Relaxed structures from a DFT study of Cl substituting for Si at the Σ9 (221)[1-10] symmetric tilt grain boundary in fluorite CoSi2

They can include metastable forms and reference structures, such as a clean host or a free molecule. Learned potentials proposed many of the starting structures, and made any amorphous part.

A slab (ClCo84Si167), relaxed in r2SCAN with the first 42 atoms held:
252
Lattice="11.276 0 0 0 11.276 0 0 0 37.57" pbc="T T F"
Si 0.838 6.887 16.794
Si 4.597 6.887 16.794
Si 8.356 6.887 16.794
Si 2.748 1.218 16.913
Si 6.507 1.218 16.913
Si 10.266 1.218 16.913
Co 0.875 2.453 17.428
Co 4.633 2.453 17.428
Co 8.392 2.453 17.428
Si 2.754 3.601 17.701
Si 6.513 3.601 17.701
Si 10.271 3.601 17.701
Si 0.875 9.292 17.97
Si 4.634 9.292 17.97
Si 8.392 9.292 17.97
Co 2.731 10.625 18.199
Co 6.49 10.625 18.199
Co 10.249 10.625 18.199
Si 0.838 0.519 18.541
Si 4.596 0.519 18.541
Si 8.355 0.519 18.541
Si 1.045 6.157 19.025
Si 4.804 6.157 19.025
Si 8.562 6.157 19.025
Co 2.91 4.987 19.367
Co 6.669 4.987 19.367
Co 10.427 4.987 19.367
Si 1.008 3.654 19.596
Si 4.766 3.654 19.596
Si 8.525 3.654 19.596
Si 2.888 9.239 19.865
Si 6.646 9.239 19.865
Si 10.405 9.239 19.865
Co 1.008 8.091 20.138
Co 4.767 8.091 20.138
Co 8.525 8.091 20.138
Si 2.893 6.856 20.653
Si 6.652 6.856 20.653
Si 10.41 6.856 20.653
Si 1.044 1.249 20.772
Si 4.803 1.249 20.772
Si 8.562 1.249 20.772
Si 2.747 5.024 6.491
Si 6.506 5.024 6.491
Si 10.265 5.024 6.491
Co 0.867 6.328 6.803
Co 4.626 6.328 6.803
Co 8.385 6.328 6.803
Si 2.747 7.515 7.316
Si 6.506 7.515 7.316
Si 10.264 7.515 7.316
Si 0.867 1.932 7.374
Si 4.626 1.932 7.374
Si 8.384 1.932 7.374
Co 2.746 3.15 7.701
Co 6.504 3.15 7.702
Co 10.263 3.15 7.702
Si 0.867 4.426 8.098
Si 4.625 4.426 8.098
Si 8.384 4.426 8.098
Si 2.746 10.046 8.156
Si 6.505 10.046 8.156
Si 10.263 10.045 8.156
Co 0.866 11.248 8.527
Co 4.625 11.248 8.527
Co 8.383 11.248 8.527
Si 2.745 1.251 8.993
Si 6.504 1.251 8.993
Si 10.263 1.251 8.993
Si 0.868 6.909 9.007
Si 4.627 6.909 9.007
Si 8.386 6.909 9.007
Co 2.748 8.148 9.487
Co 6.506 8.148 9.487
Co 10.265 8.148 9.487
Si 2.745 3.778 9.894
Si 6.504 3.778 9.895
Si 10.263 3.778 9.894
Si 0.867 9.399 9.897
Si 4.625 9.399 9.897
Si 8.384 9.399 9.897
Co 0.865 5.032 10.329
Co 4.624 5.032 10.329
Co 8.383 5.032 10.329
Si 0.863 0.62 10.741
Si 4.622 0.62 10.741
Si 8.381 0.62 10.741
Si 2.743 6.264 10.802
Si 6.502 6.264 10.802
Si 10.261 6.264 10.802
Co 2.742 1.88 11.198
Co 6.5 1.88 11.198
Co 10.259 1.88 11.198
Si 0.861 3.137 11.652
Si 4.62 3.138 11.652
Si 8.379 3.137 11.652
Si 2.74 8.77 11.698
Si 6.499 8.77 11.698
Si 10.258 8.77 11.698
Co 0.862 10.028 12.105
Co 4.62 10.028 12.105
Co 8.379 10.029 12.105
Si 2.741 0.001 12.517
Si 6.499 0.001 12.517
Si 10.258 0.001 12.517
Si 0.86 5.641 12.553
Si 4.619 5.641 12.553
Si 8.377 5.641 12.553
Co 2.738 6.886 13.026
Co 6.497 6.887 13.025
Co 10.256 6.887 13.025
Si 2.738 2.52 13.41
Si 6.496 2.519 13.41
Si 10.255 2.519 13.41
Si 0.857 8.155 13.439
Si 4.616 8.155 13.439
Si 8.374 8.155 13.439
Co 0.857 3.772 13.886
Co 4.615 3.772 13.886
Co 8.374 3.772 13.886
Si 0.859 10.638 14.316
Si 4.617 10.638 14.316
Si 8.376 10.638 14.316
Si 2.734 5.017 14.365
Si 6.493 5.017 14.365
Si 10.251 5.017 14.365
Co 2.738 0.627 14.717
Co 6.497 0.627 14.717
Co 10.255 0.627 14.717
Si 0.858 1.861 15.167
Si 4.617 1.861 15.167
Si 8.375 1.861 15.167
Si 2.727 7.503 15.214
Si 6.485 7.503 15.214
Si 10.244 7.503 15.214
Co 0.852 8.763 15.686
Co 4.61 8.763 15.686
Co 8.369 8.763 15.686
Si 2.732 10.016 16.049
Si 6.491 10.016 16.049
Si 10.25 10.016 16.049
Si 0.854 4.339 16.06
Si 4.613 4.34 16.06
Si 8.372 4.34 16.06
Co 2.722 5.629 16.668
Co 6.481 5.629 16.668
Co 10.239 5.629 16.667
Co 2.922 11.27 20.885
Co 6.679 11.268 20.9
Co 10.439 11.268 20.9
Si 2.909 4.38 21.519
Si 6.672 4.379 21.518
Si 10.423 4.38 21.518
Si 1.031 9.976 21.503
Si 4.79 9.977 21.503
Si 8.549 9.979 21.505
Co 1.029 3.128 21.875
Co 4.795 3.128 21.875
Co 8.55 3.123 21.884
Si 2.918 1.873 22.332
Si 6.677 1.866 22.356
Si 10.434 1.866 22.356
Si 1.026 7.495 22.398
Si 4.786 7.495 22.398
Si 8.544 7.498 22.401
Co 2.907 6.263 22.853
Co 6.669 6.262 22.852
Co 10.421 6.263 22.852
Si 2.914 10.652 23.188
Si 6.672 10.657 23.203
Si 10.432 10.657 23.203
Si 1.028 5 23.252
Si 4.789 5 23.252
Si 8.547 4.993 23.269
Co 1.037 9.405 23.676
Co 4.793 9.405 23.675
Co 8.553 9.412 23.675
Si 1.034 2.526 24.123
Si 4.799 2.525 24.123
Si 8.555 2.516 24.134
Si 2.915 8.148 24.171
Si 6.675 8.155 24.158
Si 10.429 8.155 24.158
Co 2.917 1.257 24.502
Co 6.672 1.253 24.549
Co 10.437 1.254 24.55
Si 1.046 0.007 24.995
Si 4.788 0.007 24.993
Si 8.555 0.005 25.009
Si 6.687 5.636 25.057
Si 10.422 5.636 25.057
Si 2.916 5.654 25.064
Co 1.029 4.397 25.465
Co 4.806 4.396 25.464
Co 8.556 4.368 25.487
Si 2.918 3.138 25.841
Si 6.673 3.122 25.905
Si 10.441 3.122 25.906
Si 1.034 8.766 25.901
Si 4.803 8.765 25.901
Si 8.556 8.774 25.9
Co 2.919 7.535 26.403
Co 6.685 7.517 26.374
Co 10.43 7.518 26.374
Si 2.921 0.618 26.709
Si 6.678 0.633 26.77
Si 10.44 0.633 26.771
Si 8.559 6.245 26.834
Si 1.044 6.267 26.828
Si 4.795 6.266 26.828
Co 1.045 10.662 27.206
Co 4.8 10.661 27.205
Co 8.56 10.669 27.229
Si 8.56 3.735 27.701
Si 1.059 3.778 27.675
Si 4.785 3.778 27.675
Si 2.923 9.418 27.71
Si 6.689 9.41 27.668
Si 10.433 9.411 27.669
Co 2.923 2.493 28.013
Co 6.654 2.498 28.145
Co 10.469 2.498 28.147
Si 8.562 1.267 28.546
Si 1.088 1.244 28.559
Si 4.759 1.244 28.557
Si 6.681 6.882 28.578
Si 10.438 6.883 28.578
Si 2.923 6.985 28.637
Co 1.078 5.639 29.043
Co 4.766 5.637 29.044
Co 8.56 5.604 29.052
Si 2.922 4.356 29.439
Si 6.653 4.43 29.394
Si 10.469 4.432 29.393
Si 0.99 10.019 29.359
Si 4.856 10.02 29.357
Si 8.56 10.049 29.449
Co 6.687 8.779 29.883
Co 10.434 8.78 29.884
Co 2.923 8.916 29.987
Si 2.924 2.021 30.227
Si 8.562 7.544 30.239
Si 1.03 7.559 30.203
Si 4.818 7.558 30.203
Si 6.563 1.718 30.27
Si 10.558 1.717 30.27
Co 1.196 0.524 30.742
Co 4.65 0.523 30.741
Co 8.561 0.673 30.73
Si 6.71 10.669 31.081
Si 10.412 10.669 31.081
Cl 2.924 10.485 31.831

A slab (ClCo84Si167), relaxed in r2SCAN with the first 42 atoms held:
252
Lattice="11.276 0 0 0 11.276 0 0 0 37.57" pbc="T T F"
Si 0.838 6.887 16.794
Si 4.597 6.887 16.794
Si 8.356 6.887 16.794
Si 2.748 1.218 16.913
Si 6.507 1.218 16.913
Si 10.266 1.218 16.913
Co 0.875 2.453 17.428
Co 4.633 2.453 17.428
Co 8.392 2.453 17.428
Si 2.754 3.601 17.701
Si 6.513 3.601 17.701
Si 10.271 3.601 17.701
Si 0.875 9.292 17.97
Si 4.634 9.292 17.97
Si 8.392 9.292 17.97
Co 2.731 10.625 18.199
Co 6.49 10.625 18.199
Co 10.249 10.625 18.199
Si 0.838 0.519 18.541
Si 4.596 0.519 18.541
Si 8.355 0.519 18.541
Si 1.045 6.157 19.025
Si 4.804 6.157 19.025
Si 8.562 6.157 19.025
Co 2.91 4.987 19.367
Co 6.669 4.987 19.367
Co 10.427 4.987 19.367
Si 1.008 3.654 19.596
Si 4.766 3.654 19.596
Si 8.525 3.654 19.596
Si 2.888 9.239 19.865
Si 6.646 9.239 19.865
Si 10.405 9.239 19.865
Co 1.008 8.091 20.138
Co 4.767 8.091 20.138
Co 8.525 8.091 20.138
Si 2.893 6.856 20.653
Si 6.652 6.856 20.653
Si 10.41 6.856 20.653
Si 1.044 1.249 20.772
Si 4.803 1.249 20.772
Si 8.562 1.249 20.772
Si 2.748 5.024 6.491
Si 6.506 5.024 6.491
Si 10.265 5.024 6.491
Co 0.867 6.328 6.803
Co 4.626 6.328 6.803
Co 8.385 6.328 6.803
Si 2.747 7.515 7.316
Si 6.506 7.516 7.316
Si 10.265 7.515 7.316
Si 0.867 1.932 7.374
Si 4.626 1.932 7.374
Si 8.385 1.932 7.374
Co 2.746 3.15 7.702
Co 6.505 3.15 7.701
Co 10.263 3.15 7.701
Si 0.867 4.426 8.098
Si 4.625 4.426 8.098
Si 8.384 4.426 8.098
Si 2.746 10.046 8.156
Si 6.505 10.045 8.155
Si 10.263 10.046 8.156
Co 0.866 11.249 8.526
Co 4.625 11.248 8.526
Co 8.383 11.248 8.526
Si 2.746 1.251 8.993
Si 6.504 1.251 8.993
Si 10.263 1.251 8.993
Si 0.868 6.909 9.007
Si 4.627 6.909 9.007
Si 8.386 6.909 9.007
Co 2.748 8.148 9.487
Co 6.506 8.148 9.487
Co 10.265 8.148 9.487
Si 2.745 3.778 9.894
Si 6.504 3.778 9.894
Si 10.263 3.778 9.894
Si 0.867 9.399 9.897
Si 4.625 9.399 9.897
Si 8.384 9.399 9.897
Co 0.865 5.032 10.329
Co 4.624 5.032 10.329
Co 8.383 5.032 10.329
Si 0.863 0.62 10.74
Si 4.622 0.62 10.74
Si 8.381 0.62 10.74
Si 2.743 6.265 10.802
Si 6.502 6.265 10.802
Si 10.261 6.265 10.802
Co 2.742 1.88 11.198
Co 6.5 1.88 11.198
Co 10.259 1.88 11.198
Si 0.861 3.137 11.651
Si 4.62 3.137 11.651
Si 8.379 3.137 11.651
Si 2.74 8.77 11.697
Si 6.499 8.77 11.697
Si 10.258 8.77 11.697
Co 0.862 10.029 12.105
Co 4.62 10.029 12.105
Co 8.379 10.029 12.105
Si 2.741 0.002 12.517
Si 6.499 0.002 12.517
Si 10.258 0.002 12.517
Si 0.86 5.642 12.553
Si 4.619 5.642 12.553
Si 8.377 5.642 12.553
Co 2.738 6.887 13.025
Co 6.497 6.887 13.025
Co 10.256 6.887 13.025
Si 2.738 2.519 13.41
Si 6.497 2.519 13.41
Si 10.255 2.519 13.41
Si 0.857 8.155 13.439
Si 4.616 8.155 13.439
Si 8.374 8.155 13.439
Co 0.857 3.772 13.885
Co 4.615 3.772 13.885
Co 8.374 3.772 13.885
Si 0.859 10.638 14.316
Si 4.618 10.638 14.316
Si 8.376 10.638 14.316
Si 2.734 5.017 14.364
Si 6.493 5.017 14.364
Si 10.251 5.017 14.364
Co 2.738 0.627 14.717
Co 6.497 0.627 14.717
Co 10.255 0.627 14.717
Si 0.858 1.861 15.167
Si 4.617 1.861 15.167
Si 8.375 1.861 15.167
Si 2.727 7.504 15.214
Si 6.485 7.504 15.214
Si 10.244 7.503 15.214
Co 0.852 8.763 15.686
Co 4.61 8.763 15.687
Co 8.369 8.763 15.686
Si 2.732 10.016 16.049
Si 6.491 10.016 16.049
Si 10.25 10.016 16.049
Si 0.855 4.339 16.059
Si 4.613 4.34 16.059
Si 8.372 4.339 16.059
Co 2.722 5.629 16.664
Co 6.481 5.629 16.666
Co 10.239 5.629 16.665
Co 2.921 11.268 20.904
Co 6.681 11.268 20.893
Co 10.437 11.268 20.894
Si 2.909 4.375 21.517
Si 6.665 4.378 21.517
Si 10.428 4.378 21.517
Si 1.031 9.978 21.501
Si 4.79 9.978 21.501
Si 8.548 9.976 21.504
Co 1.033 3.124 21.882
Co 4.79 3.124 21.882
Co 8.55 3.127 21.877
Si 6.676 1.866 22.346
Si 10.435 1.866 22.346
Si 2.917 1.865 22.364
Si 1.027 7.494 22.396
Si 4.785 7.494 22.396
Si 8.544 7.495 22.399
Co 2.907 6.257 22.851
Co 6.663 6.262 22.85
Co 10.426 6.262 22.851
Si 8.546 5.001 23.247
Si 2.913 10.662 23.206
Si 6.674 10.654 23.195
Si 10.43 10.654 23.195
Si 1.029 4.994 23.264
Si 4.788 4.994 23.265
Co 1.034 9.409 23.67
Co 4.795 9.409 23.67
Co 8.553 9.406 23.679
Si 1.039 2.52 24.128
Si 4.793 2.521 24.128
Si 8.554 2.523 24.122
Si 2.914 8.159 24.141
Si 6.672 8.155 24.156
Si 10.432 8.154 24.156
Co 10.432 1.25 24.53
Co 6.676 1.25 24.53
Co 2.916 1.26 24.565
Si 1.034 0.005 24.989
Si 4.799 0.005 24.991
Si 8.554 0.004 25.003
Si 2.915 5.625 25.052
Si 6.665 5.644 25.053
Si 10.442 5.643 25.052
Co 1.049 4.377 25.485
Co 4.784 4.378 25.487
Co 8.555 4.402 25.459
Si 6.681 3.138 25.846
Si 10.43 3.138 25.846
Si 2.918 3.117 25.935
Si 1.041 8.765 25.895
Si 4.795 8.766 25.896
Si 8.557 8.775 25.911
Co 2.919 7.506 26.346
Co 6.677 7.526 26.374
Co 10.439 7.523 26.374
Si 2.92 0.621 26.776
Si 6.684 0.628 26.755
Si 10.434 0.627 26.754
Si 1.036 6.261 26.824
Si 4.806 6.263 26.823
Si 8.557 6.27 26.828
Co 1.036 10.655 27.201
Co 4.809 10.657 27.203
Co 8.56 10.667 27.233
Si 2.923 9.413 27.63
Si 1.032 3.766 27.697
Si 4.81 3.767 27.699
Si 8.56 3.811 27.68
Si 6.687 9.422 27.673
Si 10.435 9.421 27.672
Co 6.703 2.524 28.038
Co 10.418 2.524 28.037
Co 2.922 2.498 28.151
Si 1.016 1.279 28.468
Si 4.832 1.281 28.471
Si 8.562 1.287 28.527
Si 2.921 6.887 28.549
Si 6.692 6.939 28.596
Si 10.429 6.938 28.595
Co 1.017 5.632 29.045
Co 4.828 5.636 29.044
Co 8.56 5.66 29.053
Si 2.926 4.486 29.323
Si 6.7 4.403 29.425
Si 10.421 4.402 29.425
Si 1.073 10.116 29.434
Si 4.774 10.116 29.435
Si 8.561 10.103 29.465
Co 2.923 8.773 29.818
Co 6.661 8.875 29.889
Co 10.462 8.874 29.888
Si 6.662 1.936 30.247
Si 10.461 1.934 30.245
Si 1.046 7.594 30.181
Si 4.802 7.596 30.182
Si 8.562 7.621 30.206
Co 8.561 0.737 30.709
Co 1.226 0.817 30.666
Co 4.621 0.816 30.67
Si 6.558 10.845 31.018
Si 10.566 10.845 31.017
Si 2.924 10.548 31.074
Cl 2.922 2.253 31.463

A slab (ClCo84Si167), relaxed in r2SCAN with the first 42 atoms held:
252
Lattice="11.276 0 0 0 11.276 0 0 0 37.57" pbc="T T F"
Si 0.838 6.887 16.794
Si 4.597 6.887 16.794
Si 8.356 6.887 16.794
Si 2.748 1.218 16.913
Si 6.507 1.218 16.913
Si 10.266 1.218 16.913
Co 0.875 2.453 17.428
Co 4.633 2.453 17.428
Co 8.392 2.453 17.428
Si 2.754 3.601 17.701
Si 6.513 3.601 17.701
Si 10.271 3.601 17.701
Si 0.875 9.292 17.97
Si 4.634 9.292 17.97
Si 8.392 9.292 17.97
Co 2.731 10.625 18.199
Co 6.49 10.625 18.199
Co 10.249 10.625 18.199
Si 0.838 0.519 18.541
Si 4.596 0.519 18.541
Si 8.355 0.519 18.541
Si 1.045 6.157 19.025
Si 4.804 6.157 19.025
Si 8.562 6.157 19.025
Co 2.91 4.987 19.367
Co 6.669 4.987 19.367
Co 10.427 4.987 19.367
Si 1.008 3.654 19.596
Si 4.766 3.654 19.596
Si 8.525 3.654 19.596
Si 2.888 9.239 19.865
Si 6.646 9.239 19.865
Si 10.405 9.239 19.865
Co 1.008 8.091 20.138
Co 4.767 8.091 20.138
Co 8.525 8.091 20.138
Si 2.893 6.856 20.653
Si 6.652 6.856 20.653
Si 10.41 6.856 20.653
Si 1.044 1.249 20.772
Si 4.803 1.249 20.772
Si 8.562 1.249 20.772
Si 2.748 5.024 6.491
Si 6.506 5.024 6.491
Si 10.265 5.024 6.491
Co 0.868 6.327 6.803
Co 4.626 6.327 6.803
Co 8.385 6.327 6.803
Si 2.747 7.515 7.316
Si 6.506 7.515 7.316
Si 10.265 7.515 7.316
Si 0.867 1.931 7.374
Si 4.626 1.931 7.374
Si 8.385 1.931 7.374
Co 2.746 3.149 7.701
Co 6.505 3.149 7.701
Co 10.263 3.149 7.701
Si 0.867 4.425 8.098
Si 4.625 4.425 8.098
Si 8.384 4.425 8.098
Si 2.746 10.044 8.156
Si 6.505 10.044 8.156
Si 10.263 10.044 8.156
Co 0.866 11.248 8.526
Co 4.625 11.248 8.527
Co 8.383 11.248 8.526
Si 2.746 1.25 8.993
Si 6.504 1.25 8.993
Si 10.263 1.25 8.993
Si 0.869 6.908 9.006
Si 4.627 6.908 9.007
Si 8.386 6.908 9.007
Co 2.748 8.147 9.487
Co 6.506 8.147 9.487
Co 10.265 8.147 9.487
Si 2.745 3.777 9.894
Si 6.504 3.777 9.894
Si 10.263 3.777 9.894
Si 0.867 9.398 9.897
Si 4.625 9.398 9.897
Si 8.384 9.398 9.897
Co 0.865 5.031 10.329
Co 4.624 5.031 10.329
Co 8.383 5.031 10.329
Si 0.864 0.619 10.74
Si 4.622 0.62 10.74
Si 8.381 0.62 10.74
Si 2.744 6.264 10.802
Si 6.502 6.264 10.802
Si 10.261 6.264 10.802
Co 2.742 1.88 11.198
Co 6.5 1.88 11.198
Co 10.259 1.88 11.198
Si 0.861 3.137 11.652
Si 4.62 3.137 11.652
Si 8.379 3.137 11.652
Si 2.74 8.77 11.697
Si 6.499 8.77 11.697
Si 10.258 8.77 11.697
Co 0.862 10.028 12.105
Co 4.62 10.028 12.105
Co 8.379 10.028 12.105
Si 2.741 0.001 12.517
Si 6.499 0.001 12.517
Si 10.258 0.001 12.517
Si 0.86 5.641 12.553
Si 4.619 5.641 12.553
Si 8.377 5.641 12.553
Co 2.739 6.886 13.025
Co 6.497 6.886 13.025
Co 10.256 6.886 13.025
Si 2.738 2.519 13.41
Si 6.497 2.519 13.41
Si 10.255 2.519 13.41
Si 0.857 8.155 13.439
Si 4.616 8.155 13.439
Si 8.375 8.155 13.439
Co 0.857 3.772 13.886
Co 4.615 3.772 13.886
Co 8.374 3.772 13.886
Si 0.859 10.637 14.316
Si 4.618 10.637 14.316
Si 8.376 10.637 14.316
Si 2.734 5.017 14.365
Si 6.493 5.017 14.365
Si 10.251 5.017 14.365
Co 2.738 0.627 14.717
Co 6.497 0.627 14.717
Co 10.255 0.627 14.717
Si 0.858 1.861 15.167
Si 4.617 1.861 15.167
Si 8.375 1.861 15.167
Si 2.727 7.503 15.214
Si 6.485 7.503 15.214
Si 10.244 7.503 15.214
Co 0.852 8.763 15.686
Co 4.61 8.763 15.686
Co 8.369 8.762 15.686
Si 2.732 10.016 16.049
Si 6.491 10.016 16.049
Si 10.25 10.016 16.049
Si 0.854 4.34 16.059
Si 4.613 4.34 16.06
Si 8.372 4.34 16.06
Co 2.722 5.629 16.667
Co 6.481 5.629 16.667
Co 10.239 5.629 16.667
Co 2.922 11.27 20.893
Co 6.68 11.268 20.895
Co 10.438 11.27 20.893
Si 2.909 4.375 21.518
Si 6.669 4.375 21.516
Si 10.427 4.375 21.518
Si 1.032 9.981 21.5
Si 4.79 9.979 21.504
Si 8.548 9.979 21.504
Co 1.033 3.124 21.889
Co 4.793 3.122 21.882
Co 8.549 3.121 21.882
Si 2.918 1.864 22.356
Si 6.677 1.86 22.357
Si 10.435 1.863 22.356
Si 1.028 7.497 22.397
Si 4.786 7.497 22.398
Si 8.545 7.497 22.398
Co 2.907 6.261 22.848
Co 6.667 6.263 22.845
Co 10.426 6.262 22.849
Si 2.917 10.658 23.197
Si 6.672 10.651 23.199
Si 10.429 10.658 23.198
Si 1.03 4.996 23.27
Si 4.789 4.996 23.251
Si 8.547 4.996 23.251
Co 1.036 9.416 23.667
Co 4.794 9.409 23.676
Co 8.553 9.41 23.677
Si 1.038 2.525 24.142
Si 4.799 2.508 24.129
Si 8.551 2.509 24.13
Si 2.912 8.159 24.145
Si 10.435 8.16 24.146
Si 6.673 8.153 24.154
Co 2.918 1.248 24.548
Co 6.676 1.232 24.549
Co 10.433 1.249 24.548
Si 1.038 0.002 25.011
Si 2.917 5.633 25.043
Si 6.675 5.63 25.037
Si 10.433 5.634 25.044
Si 4.794 11.267 25.031
Si 8.558 11.267 25.032
Co 1.038 4.396 25.503
Co 4.797 4.38 25.462
Co 8.556 4.382 25.463
Si 2.919 3.129 25.878
Si 6.678 3.117 25.863
Si 10.435 3.129 25.878
Si 1.039 8.78 25.892
Si 4.801 8.768 25.903
Si 8.552 8.769 25.903
Co 2.922 7.52 26.349
Co 6.678 7.508 26.367
Co 10.434 7.521 26.35
Si 2.922 0.632 26.771
Si 6.679 0.59 26.773
Si 10.436 0.633 26.772
Si 4.807 6.248 26.81
Si 8.551 6.248 26.811
Si 1.04 6.276 26.848
Co 1.042 10.666 27.229
Co 4.781 10.634 27.259
Co 8.58 10.635 27.26
Si 4.806 3.749 27.669
Si 8.554 3.75 27.67
Si 1.042 3.848 27.736
Si 2.904 9.389 27.704
Si 6.681 9.398 27.676
Si 10.457 9.388 27.705
Co 2.907 2.532 28.097
Co 6.681 2.493 28.068
Co 10.456 2.533 28.098
Si 1.043 1.282 28.549
Si 4.795 1.255 28.544
Si 8.57 1.256 28.545
Si 2.986 6.871 28.495
Si 10.375 6.872 28.496
Si 6.68 6.871 28.57
Co 4.805 5.6 29.037
Co 8.556 5.602 29.038
Co 1.043 5.756 29.135
Si 2.924 4.407 29.388
Si 6.681 4.38 29.433
Si 10.438 4.407 29.39
Si 1.043 10.133 29.424
Si 4.742 9.98 29.468
Si 8.619 9.981 29.47
Co 2.794 8.685 29.927
Co 10.567 8.687 29.929
Co 6.681 8.768 29.871
Si 6.681 1.843 30.238
Si 4.814 7.548 30.199
Si 8.549 7.549 30.199
Si 2.924 1.861 30.261
Si 10.439 1.864 30.262
Co 4.788 0.629 30.726
Co 8.574 0.631 30.727
Co 1.043 0.684 30.761
Cl 1.041 7.364 30.931
Si 6.682 10.66 31.031
Si 2.913 10.668 31.056
Si 10.449 10.668 31.057
